Relaxed structures: Fm-3m K2S(111) on P63/mmc BN(0001)

3 cells of K2S(111) on 13 of BN(0001), with [1-21] along [7-5-20]; the film is strained by +0.0% and +0.0% in the plane and +0.1% along its normal. The learned potential PET-MAD placed the film on the substrate, for up to three pairs of terminations. DFT then relaxed up to 6 Å on each side of the interface, with the rest of the substrate held and the rest of the film rigid, and the same atoms of each slab alone.

The interface (78 B, 30 K, 78 N and 15 S atoms), relaxed in r2SCAN+rVV10:
201
Lattice="-2.5023 8.6682 0 -6.2557 -6.5011 0 0 0 51.84" pbc="T T F"
B -6.239 -5.056 6.53
N -6.239 -3.612 6.53
N -3.737 -3.611 6.53
B -4.988 -2.889 6.53
N -7.49 -1.444 6.53
N -4.988 -1.444 6.53
N -2.486 -1.444 6.53
B -6.239 -0.722 6.53
B -3.737 -0.722 6.53
B -1.234 -0.722 6.53
N -6.239 0.723 6.53
N -3.737 0.723 6.53
N -1.235 0.723 6.53
B -7.49 1.445 6.53
B -4.988 1.445 6.53
B -2.486 1.445 6.53
N -7.49 2.89 6.53
N -4.988 2.89 6.53
N -2.486 2.89 6.53
B -6.239 3.612 6.53
B -3.737 3.612 6.53
B -1.235 3.612 6.53
N -3.737 5.057 6.53
B -4.988 5.779 6.53
B -2.486 5.779 6.53
N -2.486 7.224 6.53
N -6.266 -5.066 9.853
B -6.265 -3.621 9.853
B -3.763 -3.621 9.853
N -5.014 -2.898 9.853
B -7.516 -1.454 9.853
B -5.014 -1.454 9.853
B -2.512 -1.454 9.853
N -6.266 -0.732 9.853
N -3.763 -0.732 9.853
N -1.261 -0.732 9.853
B -6.265 0.713 9.853
B -3.763 0.713 9.853
B -1.261 0.713 9.853
N -7.517 1.436 9.853
N -5.014 1.436 9.853
N -2.512 1.436 9.853
B -7.516 2.88 9.853
B -5.014 2.88 9.853
B -2.512 2.88 9.853
N -6.266 3.603 9.853
N -3.763 3.603 9.853
N -1.261 3.603 9.853
B -3.763 5.047 9.853
N -5.014 5.77 9.853
N -2.512 5.77 9.853
B -2.512 7.214 9.853
B -6.256 -5.056 13.222
N -6.256 -3.612 13.222
N -3.753 -3.612 13.222
B -5.005 -2.889 13.222
N -7.507 -1.445 13.222
N -5.005 -1.445 13.222
N -2.502 -1.445 13.222
B -6.256 -0.722 13.222
B -3.753 -0.722 13.222
B -1.251 -0.722 13.222
N -6.256 0.722 13.222
N -3.753 0.722 13.222
N -1.251 0.722 13.222
B -7.507 1.445 13.222
B -5.005 1.445 13.222
B -2.502 1.445 13.222
N -7.507 2.889 13.222
N -5.005 2.889 13.222
N -2.502 2.889 13.222
B -6.256 3.612 13.222
B -3.753 3.612 13.222
B -1.251 3.612 13.222
N -3.753 5.056 13.222
B -5.005 5.779 13.222
B -2.502 5.779 13.222
N -2.502 7.223 13.222
N -6.256 -5.056 16.457
B -6.256 -3.612 16.457
B -3.753 -3.612 16.457
N -5.005 -2.889 16.457
B -7.507 -1.445 16.457
B -5.005 -1.445 16.457
B -2.502 -1.445 16.457
N -6.256 -0.722 16.457
N -3.753 -0.722 16.457
N -1.251 -0.722 16.457
B -6.256 0.722 16.457
B -3.753 0.722 16.457
B -1.251 0.722 16.457
N -7.507 1.445 16.457
N -5.005 1.445 16.457
N -2.502 1.445 16.457
B -7.507 2.889 16.457
B -5.005 2.889 16.457
B -2.502 2.889 16.457
N -6.256 3.612 16.457
N -3.753 3.612 16.457
N -1.251 3.612 16.457
B -3.753 5.056 16.457
N -5.005 5.779 16.457
N -2.502 5.779 16.457
B -2.502 7.223 16.457
B -6.248 -5.047 19.794
N -6.248 -3.602 19.794
N -3.746 -3.602 19.794
B -4.997 -2.88 19.793
N -7.5 -1.435 19.794
N -4.997 -1.435 19.794
N -2.495 -1.435 19.794
B -6.248 -0.712 19.794
B -3.746 -0.713 19.795
B -1.244 -0.712 19.795
N -6.248 0.732 19.795
N -3.746 0.732 19.795
N -1.244 0.732 19.795
B -7.5 1.455 19.795
B -4.997 1.455 19.794
B -2.495 1.455 19.794
N -7.5 2.899 19.794
N -4.997 2.899 19.795
N -2.495 2.899 19.795
B -6.249 3.622 19.795
B -3.746 3.622 19.794
B -1.244 3.622 19.795
N -3.746 5.066 19.795
B -4.997 5.789 19.794
B -2.495 5.788 19.795
N -2.495 7.233 19.796
N -6.251 -5.039 23.129
B -6.255 -3.596 23.111
B -3.746 -3.597 23.111
N -5 -2.872 23.13
B -7.502 -1.429 23.131
B -4.999 -1.424 23.11
B -2.5 -1.426 23.13
N -6.251 -0.705 23.13
N -3.75 -0.706 23.096
N -1.245 -0.705 23.125
B -6.251 0.739 23.137
B -3.748 0.736 23.123
B -1.246 0.74 23.136
N -7.503 1.461 23.126
N -4.998 1.462 23.143
N -2.499 1.463 23.142
B -7.501 2.908 23.13
B -5.004 2.908 23.122
B -2.495 2.909 23.122
N -6.251 3.63 23.094
N -3.749 3.628 23.143
N -1.246 3.629 23.097
B -3.749 5.074 23.136
N -5 5.796 23.13
N -2.498 5.797 23.124
B -2.497 7.241 23.095
K -4.997 -2.825 26.23
K -3.746 2.229 26.169
K -2.495 7.287 26.194
S -2.909 -0.656 27.184
S -6.665 2.949 27.182
S -1.665 4.398 27.183
K -5.83 0.069 28.261
K -0.831 1.507 28.261
K -4.577 5.116 28.261
K -2.911 -0.658 30.38
K -6.665 2.954 30.38
K -1.66 4.399 30.38
S -5.831 0.065 31.446
S -0.826 1.509 31.446
S -4.579 5.121 31.446
K -4.997 -2.825 32.51
K -3.745 2.232 32.51
K -2.494 7.288 32.51
K -5.831 0.065 34.638
K -0.826 1.509 34.638
K -4.579 5.121 34.638
S -4.997 -2.825 35.702
S -3.745 2.232 35.702
S -2.494 7.288 35.702
K -2.911 -0.658 36.766
K -6.665 2.954 36.766
K -1.66 4.399 36.766
K -4.997 -2.825 38.894
K -3.745 2.232 38.894
K -2.494 7.288 38.894
S -2.911 -0.658 39.958
S -6.665 2.954 39.958
S -1.66 4.399 39.958
K -5.829 0.069 40.999
K -0.824 1.514 40.999
K -4.577 5.125 40.999
K -2.918 -0.668 43.119
K -6.672 2.943 43.119
K -1.667 4.388 43.119
S -5.835 0.057 44.199
S -0.83 1.502 44.199
S -4.583 5.114 44.199
K -5 -2.829 45.253
K -3.749 2.227 45.253
K -2.498 7.284 45.253

The strained slab of Fm-3m K2S(111) alone (30 K and 15 S atoms), relaxed in r2SCAN+rVV10:
45
Lattice="-2.5023 8.6682 0 -6.2557 -6.5011 0 0 0 33.6" pbc="T T F"
K -3.756 2.227 7.25
K -2.507 7.289 7.249
K -5.004 -2.825 7.251
S -2.926 -0.664 8.315
S -6.677 2.948 8.307
S -1.676 4.39 8.31
K -5.846 0.059 9.39
K -0.839 1.505 9.39
K -4.595 5.118 9.391
K -2.905 -0.653 11.508
K -6.66 2.959 11.504
K -1.659 4.404 11.506
S -5.828 0.069 12.544
S -0.823 1.513 12.544
S -4.577 5.125 12.544
K -4.994 -2.821 13.608
K -3.743 2.236 13.608
K -2.492 7.292 13.608
K -5.828 0.069 15.736
K -0.823 1.513 15.736
K -4.577 5.125 15.736
S -4.994 -2.821 16.8
S -3.743 2.236 16.8
S -2.492 7.292 16.8
K -2.909 -0.654 17.864
K -6.662 2.958 17.864
K -1.658 4.403 17.864
K -4.994 -2.821 19.992
K -3.743 2.236 19.992
K -2.492 7.292 19.992
S -2.909 -0.654 21.056
S -6.662 2.958 21.056
S -1.658 4.403 21.056
K -5.826 0.073 22.097
K -0.821 1.518 22.097
K -4.575 5.129 22.097
K -2.916 -0.664 24.218
K -6.669 2.947 24.218
K -1.665 4.392 24.218
S -5.832 0.061 25.298
S -0.827 1.506 25.298
S -4.581 5.118 25.298
K -4.998 -2.825 26.351
K -3.746 2.231 26.351
K -2.495 7.288 26.351
